Relaxed structures: Fm-3m HfO2(110) on Ia-3 Mg3P2(110)

6 cells of HfO2(110) on 1 of Mg3P2(110), with [1-10] along [1-1-1]; the film is strained by −3.0% and −3.0% in the plane and +2.9% along its normal. The learned potential PET-MAD placed the film on the substrate, for up to three pairs of terminations. DFT then relaxed up to 6 Å on each side of the interface, with the rest of the substrate held and the rest of the film rigid, and the same atoms of each slab alone.

The interface (66 Hf, 60 Mg, 132 O and 40 P atoms), relaxed in r2SCAN+rVV10:
298
Lattice="10.365 0 0 -3.455 9.7722 0 0 0 53.76" pbc="T T F"
P 4.991 0.206 6.72
P 1.788 2.481 6.947
Mg 4.308 2.537 6.861
Mg 0.942 4.81 6.872
P 5.168 7.393 6.876
P -1.514 4.699 7.099
Mg 7.427 6.688 7.133
Mg 2.829 7.98 7.16
Mg -0.648 2.337 7.406
Mg 2.648 0.105 7.453
P 1.909 6.114 8.773
Mg 5.895 8.783 8.84
Mg 5.914 1.007 8.908
Mg 4.548 5.986 8.876
P -1.925 8.296 9.005
P 5.062 3.515 9.081
Mg 7.559 3.778 9.141
Mg 2.455 3.569 9.216
Mg -0.598 6.092 9.18
P 8.465 1.343 9.277
Mg -0.837 9.653 10.903
Mg 2.422 7.316 10.958
P 5.008 7.455 10.988
Mg -0.607 2.58 11.144
P 5.178 0.009 11.184
P -1.721 4.902 11.18
Mg 7.49 7.204 11.231
Mg 7.739 0.096 11.443
P 1.894 2.333 11.355
Mg 4.51 2.474 11.388
Mg 7.515 3.682 13.144
Mg 4.51 6.284 13.146
P -1.564 8.435 13.083
Mg -0.605 5.996 13.199
P 8.801 1.452 13.283
P 1.891 6.338 13.283
Mg 0.966 0.983 13.422
Mg 2.4 3.871 13.367
Mg 0.966 8.79 13.42
P 5.019 3.78 13.483
Mg 7.876 -0.001 15.123
P 8.474 5.002 15.199
Mg -2.626 7.52 15.178
Mg 4.284 2.156 15.344
P 1.727 2.443 15.399
P 5.182 7.329 15.399
Mg -0.829 2.73 15.453
Mg 2.626 7.139 15.62
P 1.891 9.657 15.599
Mg 5.944 4.887 15.674
P 8.801 1.106 17.315
Mg 1.055 1.015 17.43
Mg 2.489 3.903 17.376
Mg -0.966 5.869 17.378
P 5.019 3.434 17.515
P -1.891 8.32 17.515
Mg 0.605 8.662 17.599
Mg 6.305 1.204 17.653
P 1.564 6.223 17.714
Mg 5.855 8.374 17.651
Mg 9.31 2.413 19.409
P 1.564 2.558 19.43
Mg 6.081 4.79 19.355
P 5.182 0 19.63
P -1.728 4.886 19.63
Mg 2.85 7.458 19.576
Mg 4.06 2.314 19.685
P 5.346 7.214 19.83
Mg 0.829 4.982 19.906
Mg -2.4 7.36 19.851
Mg 1.091 1.384 21.639
P 5.328 3.548 21.553
Mg 0.567 8.557 21.601
Mg 6.314 1.098 21.654
P 8.812 1.456 21.733
Mg 7.856 3.898 21.846
P 1.882 6.331 21.762
Mg 5.858 8.765 21.828
Mg 4.429 5.898 21.898
P -1.915 8.655 22.008
P 4.991 0.097 23.626
Mg 0.978 4.833 23.555
Mg 4.318 2.577 23.654
P -1.561 4.799 23.948
P 5.098 7.431 23.888
Mg 2.577 7.637 23.926
Mg 9.553 2.288 24.042
P 1.76 2.43 23.961
Mg 7.618 7.106 23.954
Mg -0.959 9.72 24.27
Mg 4.467 5.64 25.356
Mg 6.135 0.815 25.731
P 1.923 6.031 25.927
Mg -0.585 6.065 25.886
P 5.152 3.373 25.974
P 8.515 1.392 26.096
Mg 7.677 3.901 26.126
P -1.826 8.222 26.09
Mg 2.55 3.535 26.158
Mg 6.407 9.163 26.836
O -1.65 5.157 27.266
O 5.458 0.38 27.448
O 2.703 2.74 27.891
Hf 4.65 1.829 28.299
Hf -2.266 6.678 28.332
O 6.244 7.809 28.284
O -0.122 0.452 28.606
Hf 8.517 1.793 28.613
Hf 1.681 6.601 28.578
O 6.638 2.628 28.741
O 3.315 5.277 28.741
O 6.463 5.335 28.709
O -0.261 7.319 28.731
O 3.216 7.866 28.745
O 3.058 0.435 28.767
O -0.255 3.029 28.786
Hf 1.436 1.662 28.948
Hf 4.866 6.536 29.028
O 8.123 0.299 29.93
O 1.217 5.223 30.047
Hf -0.31 8.83 30.206
O 4.593 2.854 30.263
Hf 6.605 4.004 30.262
O -2.256 7.721 30.27
O 8.371 5.269 30.42
Hf 6.546 9.1 30.431
O 4.904 0.385 30.502
O 1.455 7.635 30.528
O 8.34 2.75 30.584
O 1.544 2.83 30.602
Hf -0.367 4.077 30.591
Hf 3.089 4.262 30.564
Hf 3.076 8.976 30.575
O 1.445 0.367 30.685
O 4.937 5.283 30.728
O 4.937 7.733 30.666
O 9.867 0.585 32.167
Hf 4.824 1.725 32.218
O 2.996 5.487 32.235
O 6.663 0.561 32.307
O 6.489 3.076 32.273
O -0.278 5.448 32.33
Hf -2.071 6.632 32.258
O -0.389 7.963 32.267
Hf 1.463 1.695 32.384
O -0.293 3.044 32.4
O 3.177 3.074 32.397
O 6.644 5.479 32.449
Hf 4.943 6.618 32.426
Hf 1.341 6.731 32.437
O 3.126 7.94 32.404
O 6.65 7.969 32.377
O 3.162 0.591 32.459
Hf 8.257 1.84 32.451
O 1.402 0.553 34.198
O 4.857 0.553 34.198
O 8.312 0.553 34.198
O 1.401 2.95 34.199
O 4.856 2.95 34.199
O 8.311 2.95 34.199
Hf -0.326 4.195 34.199
Hf 3.129 4.195 34.199
Hf 6.584 4.195 34.199
O 1.402 5.44 34.198
O 4.857 5.44 34.198
O 8.312 5.44 34.198
O -2.054 7.837 34.199
O 1.401 7.837 34.199
O 4.856 7.837 34.199
Hf -0.326 9.081 34.199
Hf 3.129 9.081 34.199
Hf 6.584 9.081 34.199
O 3.129 0.507 36.032
O 6.584 0.507 36.032
O 10.039 0.507 36.032
Hf 1.402 1.752 36.032
Hf 4.857 1.752 36.032
Hf 8.312 1.752 36.032
O -0.326 2.997 36.032
O 3.129 2.997 36.032
O 6.584 2.997 36.032
O -0.326 5.393 36.032
O 3.129 5.393 36.032
O 6.584 5.393 36.032
Hf -2.054 6.638 36.032
Hf 1.402 6.638 36.032
Hf 4.857 6.638 36.032
O -0.326 7.883 36.032
O 3.129 7.883 36.032
O 6.584 7.883 36.032
O 1.402 0.553 37.865
O 4.857 0.553 37.865
O 8.312 0.553 37.865
O 1.401 2.95 37.865
O 4.856 2.95 37.865
O 8.311 2.95 37.865
Hf -0.326 4.195 37.865
Hf 3.129 4.195 37.865
Hf 6.584 4.195 37.865
O 1.402 5.44 37.865
O 4.857 5.44 37.865
O 8.312 5.44 37.865
O -2.054 7.837 37.865
O 1.401 7.837 37.865
O 4.856 7.837 37.865
Hf -0.326 9.081 37.865
Hf 3.129 9.081 37.865
Hf 6.584 9.081 37.865
O 3.129 0.507 39.698
O 6.584 0.507 39.698
O 10.039 0.507 39.698
Hf 1.402 1.752 39.698
Hf 4.857 1.752 39.698
Hf 8.312 1.752 39.698
O -0.326 2.997 39.698
O 3.129 2.997 39.698
O 6.584 2.997 39.698
O -0.326 5.393 39.698
O 3.129 5.393 39.698
O 6.584 5.393 39.698
Hf -2.054 6.638 39.698
Hf 1.402 6.638 39.698
Hf 4.857 6.638 39.698
O -0.326 7.883 39.698
O 3.129 7.883 39.698
O 6.584 7.883 39.698
O 1.402 0.553 41.531
O 4.857 0.553 41.531
O 8.312 0.553 41.531
O 1.401 2.95 41.532
O 4.856 2.95 41.532
O 8.311 2.95 41.532
Hf -0.326 4.195 41.531
Hf 3.129 4.195 41.531
Hf 6.584 4.195 41.531
O 1.402 5.44 41.531
O 4.857 5.44 41.531
O 8.312 5.44 41.531
O -2.054 7.837 41.532
O 1.401 7.837 41.532
O 4.856 7.837 41.532
Hf -0.326 9.081 41.531
Hf 3.129 9.081 41.531
Hf 6.584 9.081 41.531
Hf 1.401 1.751 43.299
Hf 4.856 1.751 43.299
Hf 8.311 1.751 43.299
Hf -2.054 6.637 43.299
Hf 1.401 6.637 43.299
Hf 4.856 6.637 43.299
O 3.129 0.507 43.367
O 6.584 0.507 43.367
O 10.039 0.507 43.367
O -0.326 2.996 43.367
O 3.129 2.996 43.367
O 6.584 2.996 43.367
O -0.326 5.393 43.367
O 3.129 5.393 43.367
O 6.584 5.393 43.367
O -0.326 7.882 43.367
O 3.129 7.882 43.367
O 6.584 7.882 43.367
O 1.403 0.54 45.193
O 4.858 0.54 45.193
O 8.313 0.54 45.193
O 1.402 2.957 45.194
O 4.857 2.957 45.194
O 8.312 2.957 45.194
O 1.403 5.426 45.193
O 4.858 5.426 45.193
O 8.313 5.426 45.193
O -2.053 7.843 45.194
O 1.402 7.843 45.194
O 4.857 7.843 45.194
Hf -0.325 4.192 45.358
Hf 3.13 4.192 45.358
Hf 6.585 4.192 45.358
Hf -0.325 9.078 45.358
Hf 3.13 9.078 45.358
Hf 6.585 9.078 45.358
Hf 1.402 1.748 46.818
Hf 4.857 1.748 46.818
Hf 8.312 1.748 46.818
Hf -2.053 6.634 46.818
Hf 1.402 6.634 46.818
Hf 4.857 6.634 46.818
O 3.129 0.541 47.08
O 6.584 0.541 47.08
O 10.039 0.541 47.08
O -0.326 2.954 47.078
O 3.129 2.954 47.078
O 6.584 2.954 47.078
O -0.326 5.428 47.08
O 3.129 5.428 47.08
O 6.584 5.428 47.08
O -0.326 7.84 47.078
O 3.129 7.84 47.078
O 6.584 7.84 47.078

The strained slab of Fm-3m HfO2(110) alone (66 Hf and 132 O atoms), relaxed in r2SCAN+rVV10:
198
Lattice="10.365 0 0 -3.455 9.7722 0 0 0 32" pbc="T T F"
O 3.109 0.568 6.786
O 6.564 0.568 6.786
O 10.019 0.568 6.786
O -0.346 2.983 6.787
O 3.109 2.983 6.787
O 6.564 2.983 6.787
O -0.346 5.454 6.786
O 3.109 5.454 6.786
O 6.564 5.454 6.786
O -0.346 7.869 6.787
O 3.109 7.869 6.787
O 6.564 7.869 6.787
Hf 1.382 1.775 7.039
Hf 4.837 1.775 7.039
Hf 8.292 1.775 7.039
Hf -2.073 6.661 7.039
Hf 1.382 6.661 7.039
Hf 4.837 6.661 7.039
Hf -0.346 4.218 8.498
Hf 3.11 4.218 8.498
Hf 6.564 4.218 8.498
Hf -0.346 9.105 8.498
Hf 3.109 9.105 8.498
Hf 6.564 9.105 8.498
O 1.382 0.567 8.668
O 4.837 0.567 8.669
O 8.292 0.567 8.668
O 1.382 2.982 8.669
O 4.837 2.982 8.669
O 8.292 2.982 8.669
O 1.382 5.453 8.668
O 4.837 5.453 8.668
O 8.292 5.453 8.668
O -2.073 7.868 8.669
O 1.382 7.868 8.669
O 4.837 7.868 8.669
O 3.11 0.534 10.497
O 6.565 0.534 10.497
O 10.02 0.534 10.497
O -0.346 3.024 10.497
O 3.11 3.024 10.497
O 6.564 3.024 10.497
O -0.345 5.42 10.497
O 3.11 5.42 10.497
O 6.565 5.42 10.497
O -0.346 7.91 10.497
O 3.109 7.91 10.497
O 6.564 7.91 10.497
Hf 1.382 1.777 10.556
Hf 4.837 1.777 10.556
Hf 8.292 1.777 10.556
Hf -2.073 6.663 10.556
Hf 1.382 6.663 10.556
Hf 4.837 6.663 10.556
O 1.382 0.579 12.333
O 4.837 0.579 12.333
O 8.292 0.579 12.333
O 1.382 2.976 12.334
O 4.837 2.976 12.334
O 8.292 2.976 12.334
Hf -0.346 4.22 12.334
Hf 3.11 4.22 12.334
Hf 6.565 4.22 12.334
O 1.382 5.465 12.333
O 4.837 5.465 12.333
O 8.292 5.465 12.333
O -2.073 7.862 12.334
O 1.382 7.862 12.334
O 4.837 7.862 12.334
Hf -0.346 9.106 12.334
Hf 3.11 9.106 12.334
Hf 6.565 9.106 12.334
O 3.109 0.532 14.167
O 6.564 0.532 14.167
O 10.019 0.532 14.167
Hf 1.382 1.777 14.167
Hf 4.837 1.777 14.167
Hf 8.292 1.777 14.167
O -0.345 3.022 14.166
O 3.11 3.022 14.166
O 6.565 3.022 14.166
O -0.346 5.419 14.167
O 3.109 5.419 14.167
O 6.564 5.419 14.167
Hf -2.073 6.663 14.167
Hf 1.382 6.663 14.167
Hf 4.837 6.663 14.167
O -0.345 7.908 14.166
O 3.11 7.908 14.166
O 6.565 7.908 14.166
O 1.382 0.579 16
O 4.837 0.579 16
O 8.292 0.579 16
O 1.382 2.976 16
O 4.837 2.976 16
O 8.292 2.976 16
Hf -0.346 4.22 16
Hf 3.11 4.22 16
Hf 6.565 4.22 16
O 1.382 5.465 16
O 4.837 5.465 16
O 8.292 5.465 16
O -2.073 7.862 16
O 1.382 7.862 16
O 4.837 7.862 16
Hf -0.346 9.106 16
Hf 3.11 9.106 16
Hf 6.565 9.106 16
O 3.109 0.532 17.833
O 6.564 0.532 17.833
O 10.019 0.532 17.833
Hf 1.382 1.777 17.833
Hf 4.837 1.777 17.833
Hf 8.292 1.777 17.833
O -0.345 3.022 17.833
O 3.11 3.022 17.833
O 6.565 3.022 17.833
O -0.346 5.419 17.833
O 3.109 5.419 17.833
O 6.564 5.419 17.833
Hf -2.073 6.663 17.833
Hf 1.382 6.663 17.833
Hf 4.837 6.663 17.833
O -0.345 7.908 17.833
O 3.11 7.908 17.833
O 6.565 7.908 17.833
O 1.382 0.579 19.666
O 4.837 0.579 19.666
O 8.292 0.579 19.666
O 1.382 2.976 19.666
O 4.837 2.976 19.666
O 8.292 2.976 19.666
Hf -0.346 4.22 19.666
Hf 3.11 4.22 19.666
Hf 6.565 4.22 19.666
O 1.382 5.465 19.666
O 4.837 5.465 19.666
O 8.292 5.465 19.666
O -2.073 7.862 19.666
O 1.382 7.862 19.666
O 4.837 7.862 19.666
Hf -0.346 9.106 19.666
Hf 3.11 9.106 19.666
Hf 6.565 9.106 19.666
Hf 1.382 1.776 21.434
Hf 4.837 1.776 21.434
Hf 8.292 1.776 21.434
Hf -2.073 6.662 21.434
Hf 1.382 6.662 21.434
Hf 4.837 6.662 21.434
O 3.11 0.532 21.502
O 6.565 0.532 21.502
O 10.02 0.532 21.502
O -0.345 3.021 21.502
O 3.11 3.021 21.502
O 6.565 3.021 21.502
O -0.345 5.419 21.502
O 3.11 5.419 21.502
O 6.565 5.419 21.502
O -0.345 7.907 21.502
O 3.11 7.907 21.502
O 6.565 7.907 21.502
O 1.383 0.565 23.327
O 4.838 0.565 23.327
O 8.293 0.565 23.327
O 1.383 2.982 23.329
O 4.838 2.982 23.329
O 8.293 2.982 23.329
O 1.383 5.451 23.327
O 4.838 5.451 23.327
O 8.293 5.451 23.327
O -2.072 7.868 23.329
O 1.383 7.868 23.329
O 4.838 7.868 23.329
Hf -0.344 4.217 23.493
Hf 3.111 4.217 23.493
Hf 6.566 4.217 23.493
Hf -0.344 9.103 23.493
Hf 3.111 9.103 23.493
Hf 6.566 9.103 23.493
Hf 1.382 1.773 24.953
Hf 4.838 1.773 24.953
Hf 8.293 1.773 24.953
Hf -2.072 6.659 24.953
Hf 1.382 6.659 24.953
Hf 4.838 6.659 24.953
O 3.11 0.567 25.215
O 6.565 0.567 25.215
O 10.02 0.567 25.215
O -0.345 2.979 25.213
O 3.11 2.979 25.213
O 6.565 2.979 25.213
O -0.345 5.453 25.215
O 3.11 5.453 25.215
O 6.565 5.453 25.215
O -0.345 7.865 25.213
O 3.11 7.865 25.213
O 6.565 7.865 25.213

The interface (66 Hf, 60 Mg, 132 O and 40 P atoms), relaxed in r2SCAN+rVV10:
298
Lattice="10.365 0 0 -3.455 9.7722 0 0 0 53.76" pbc="T T F"
P 1.97 6.042 6.749
P -1.824 8.316 6.936
Mg 5.913 1.076 7.038
P 4.918 3.377 7.014
Mg 4.399 5.837 7.134
Mg 6.279 9.114 7.133
P 8.389 1.398 7.17
Mg -0.38 6.368 7.28
Mg 2.368 3.721 7.4
Mg 7.32 3.669 7.497
Mg -0.865 9.647 8.774
Mg 2.407 7.288 8.882
P 5.074 7.511 8.889
Mg -0.622 2.533 9.059
P -1.613 4.895 9.103
Mg 7.602 7.211 9.082
P 1.683 9.751 9.149
Mg 7.687 0.139 9.393
P 1.855 2.284 9.356
Mg 4.47 2.453 9.396
Mg 7.545 3.701 11.115
Mg 4.535 6.312 11.087
P -1.575 8.423 11.063
Mg -0.594 6.023 11.2
P 8.79 1.45 11.255
Mg 2.387 3.877 11.341
P 1.907 6.345 11.254
Mg 0.948 0.952 11.409
P 5.031 3.797 11.443
Mg 0.928 8.777 11.4
Mg 7.876 -0.001 13.084
Mg -2.626 7.52 13.138
P 8.474 5.002 13.159
Mg 4.284 2.156 13.305
P 1.727 2.443 13.359
Mg -0.829 2.73 13.414
P 5.182 7.329 13.359
Mg 5.944 4.887 13.635
Mg 2.626 7.139 13.58
P 1.891 9.657 13.559
P 8.801 1.106 15.275
Mg 2.489 3.903 15.336
Mg -0.966 5.869 15.338
Mg 1.055 1.015 15.391
P 5.019 3.434 15.475
P -1.891 8.32 15.475
Mg 6.305 1.204 15.614
Mg 5.855 8.374 15.612
Mg 0.605 8.662 15.559
P 1.564 6.223 15.675
Mg 6.081 4.79 17.315
Mg 9.31 2.413 17.37
P 1.564 2.558 17.391
Mg 2.85 7.458 17.536
P 5.182 0 17.591
Mg 4.06 2.314 17.645
P -1.728 4.886 17.591
P 5.346 7.214 17.791
Mg -2.4 7.36 17.812
Mg 0.829 4.982 17.866
P 5.346 3.549 19.507
Mg 6.305 1.11 19.622
Mg 1.055 1.398 19.57
Mg 0.605 8.568 19.568
P 8.801 1.452 19.706
P 1.891 6.338 19.706
Mg 7.876 3.904 19.843
Mg 4.421 5.869 19.845
Mg 5.855 8.757 19.791
P -1.891 8.666 19.906
P 5.007 0.115 21.646
Mg 0.977 4.89 21.571
Mg 4.309 2.692 21.675
P 1.764 2.457 21.835
Mg 7.762 7.017 21.757
P 5.203 7.299 21.823
Mg 2.659 7.612 21.901
Mg -0.796 2.3 21.985
P -1.555 4.769 22.035
Mg -1.001 9.751 22.034
Mg 6.005 1.091 23.738
P 1.943 5.941 23.809
Mg 6.013 8.752 23.823
Mg 4.601 5.882 23.908
P -1.868 8.253 23.916
P 8.517 1.362 23.978
P 4.993 3.405 24.147
Mg 7.529 3.802 24.103
Mg -0.567 6.101 24.125
Mg 2.384 3.391 24.182
Mg 2.88 0.084 25.138
Mg 2.565 7.446 25.672
P 5.063 7.473 25.901
P 5.233 0.033 26.024
Mg 7.719 0.131 25.97
Mg -0.725 2.478 26.118
P -1.633 4.935 26.057
P 1.769 1.964 26.258
Mg 4.144 2.577 26.711
Mg 7.455 7.223 26.699
O 8.601 1.255 27.245
O 3.992 4.123 27.896
O -2.766 8.86 27.851
Hf 2.133 0.384 28.484
O 0.532 6.268 28.491
Hf 9.269 0.008 28.563
O 4.009 1.594 28.571
Hf -1.326 4.887 28.61
O 7.233 6.359 28.589
Hf 5.395 0.044 28.695
O 7.28 3.735 28.744
O 0.372 3.79 28.653
Hf 2.157 5.013 28.726
Hf 5.562 5.091 28.749
O 3.796 6.37 28.711
O 0.246 8.793 28.658
O 3.831 9.068 28.752
O 0.411 1.253 28.982
Hf 0.335 7.394 30.225
O 8.741 1.222 30.33
O 2.293 3.7 30.272
Hf 3.867 7.569 30.309
O 5.764 8.59 30.336
O 5.741 1.261 30.381
Hf 0.454 2.61 30.409
O 5.433 3.809 30.392
O -1.299 6.069 30.378
O 2.034 8.589 30.445
O 2.277 1.225 30.474
Hf 3.919 2.446 30.537
Hf 7.311 2.673 30.549
O 2.075 6.111 30.492
O 5.548 6.165 30.529
Hf 7.356 7.322 30.525
O -1.441 8.593 30.458
O -1.271 3.707 30.585
Hf 2.112 0.059 32.248
Hf 9.028 0.174 32.235
O 0.363 1.413 32.202
O 3.887 8.731 32.214
Hf 5.6 0.091 32.319
O 3.942 1.417 32.295
O 0.503 3.824 32.293
O 3.824 3.818 32.318
O 7.248 3.843 32.263
Hf -1.259 5.01 32.315
Hf 2.138 5.098 32.345
Hf 5.511 5.05 32.333
O 0.362 6.322 32.301
O 3.84 6.348 32.316
O 7.359 6.275 32.297
O 0.389 8.723 32.316
O 7.281 8.686 32.347
O 7.302 1.443 32.374
O 2.129 1.326 34.136
O 5.584 1.326 34.136
O 9.04 1.326 34.136
Hf 0.402 2.571 34.136
Hf 3.857 2.571 34.136
Hf 7.312 2.571 34.136
O -1.325 3.816 34.136
O 2.13 3.816 34.136
O 5.585 3.816 34.136
O -1.326 6.213 34.136
O 2.129 6.213 34.136
O 5.584 6.213 34.136
Hf 0.402 7.457 34.136
Hf 3.857 7.457 34.136
Hf 7.312 7.457 34.136
O -1.325 8.702 34.136
O 2.13 8.702 34.136
O 5.585 8.702 34.136
Hf 2.13 0.128 35.969
Hf 5.585 0.128 35.969
Hf 9.04 0.128 35.969
O 0.402 1.373 35.969
O 3.857 1.373 35.969
O 7.312 1.373 35.969
O 0.402 3.77 35.969
O 3.857 3.77 35.969
O 7.312 3.77 35.969
Hf -1.325 5.014 35.969
Hf 2.13 5.014 35.969
Hf 5.585 5.014 35.969
O 0.402 6.259 35.969
O 3.857 6.259 35.969
O 7.312 6.259 35.969
O -3.053 8.656 35.969
O 0.402 8.656 35.969
O 3.857 8.656 35.969
O 2.129 1.326 37.802
O 5.584 1.326 37.802
O 9.04 1.326 37.802
Hf 0.402 2.571 37.802
Hf 3.857 2.571 37.802
Hf 7.312 2.571 37.802
O -1.325 3.816 37.802
O 2.13 3.816 37.802
O 5.585 3.816 37.802
O -1.326 6.213 37.802
O 2.129 6.213 37.802
O 5.584 6.213 37.802
Hf 0.402 7.457 37.802
Hf 3.857 7.457 37.802
Hf 7.312 7.457 37.802
O -1.325 8.702 37.802
O 2.13 8.702 37.802
O 5.585 8.702 37.802
Hf 2.13 0.128 39.636
Hf 5.585 0.128 39.636
Hf 9.04 0.128 39.636
O 0.402 1.373 39.635
O 3.857 1.373 39.635
O 7.312 1.373 39.635
O 0.402 3.77 39.636
O 3.857 3.77 39.636
O 7.312 3.77 39.636
Hf -1.325 5.014 39.636
Hf 2.13 5.014 39.636
Hf 5.585 5.014 39.636
O 0.402 6.259 39.635
O 3.857 6.259 39.635
O 7.312 6.259 39.635
O -3.053 8.656 39.636
O 0.402 8.656 39.636
O 3.857 8.656 39.636
O 2.129 1.326 41.469
O 5.584 1.326 41.469
O 9.04 1.326 41.469
Hf 0.402 2.571 41.469
Hf 3.857 2.571 41.469
Hf 7.312 2.571 41.469
O -1.325 3.816 41.468
O 2.13 3.816 41.468
O 5.585 3.816 41.468
O -1.326 6.213 41.469
O 2.129 6.213 41.469
O 5.584 6.213 41.469
Hf 0.402 7.457 41.469
Hf 3.857 7.457 41.469
Hf 7.312 7.457 41.469
O -1.325 8.702 41.468
O 2.13 8.702 41.468
O 5.585 8.702 41.468
Hf 2.129 0.127 43.237
Hf 5.584 0.127 43.237
Hf 9.039 0.127 43.237
Hf -1.326 5.013 43.237
Hf 2.129 5.013 43.237
Hf 5.584 5.013 43.237
O 0.402 1.372 43.304
O 3.857 1.372 43.304
O 7.312 1.372 43.304
O 0.402 3.77 43.304
O 3.857 3.77 43.304
O 7.312 3.77 43.304
O 0.402 6.258 43.304
O 3.857 6.258 43.304
O 7.312 6.258 43.304
O -3.053 8.656 43.304
O 0.402 8.656 43.304
O 3.857 8.656 43.304
O 2.13 1.333 45.131
O 5.585 1.333 45.131
O 9.04 1.333 45.131
O -1.324 3.802 45.13
O 2.131 3.802 45.13
O 5.586 3.802 45.13
O -1.325 6.219 45.131
O 2.13 6.219 45.131
O 5.585 6.219 45.131
O -1.324 8.688 45.13
O 2.131 8.688 45.13
O 5.586 8.688 45.13
Hf 0.403 2.568 45.295
Hf 3.858 2.568 45.295
Hf 7.313 2.568 45.295
Hf 0.403 7.454 45.295
Hf 3.858 7.454 45.295
Hf 7.313 7.454 45.295
Hf 2.13 0.124 46.756
Hf 5.585 0.124 46.756
Hf 9.04 0.124 46.756
Hf -1.325 5.01 46.756
Hf 2.13 5.01 46.756
Hf 5.585 5.01 46.756
O 0.402 1.33 47.016
O 3.857 1.33 47.016
O 7.313 1.33 47.016
O 0.402 3.804 47.017
O 3.857 3.804 47.017
O 7.313 3.804 47.017
O 0.402 6.216 47.016
O 3.857 6.216 47.016
O 7.312 6.216 47.016
O -3.053 8.69 47.017
O 0.402 8.69 47.017
O 3.857 8.69 47.017
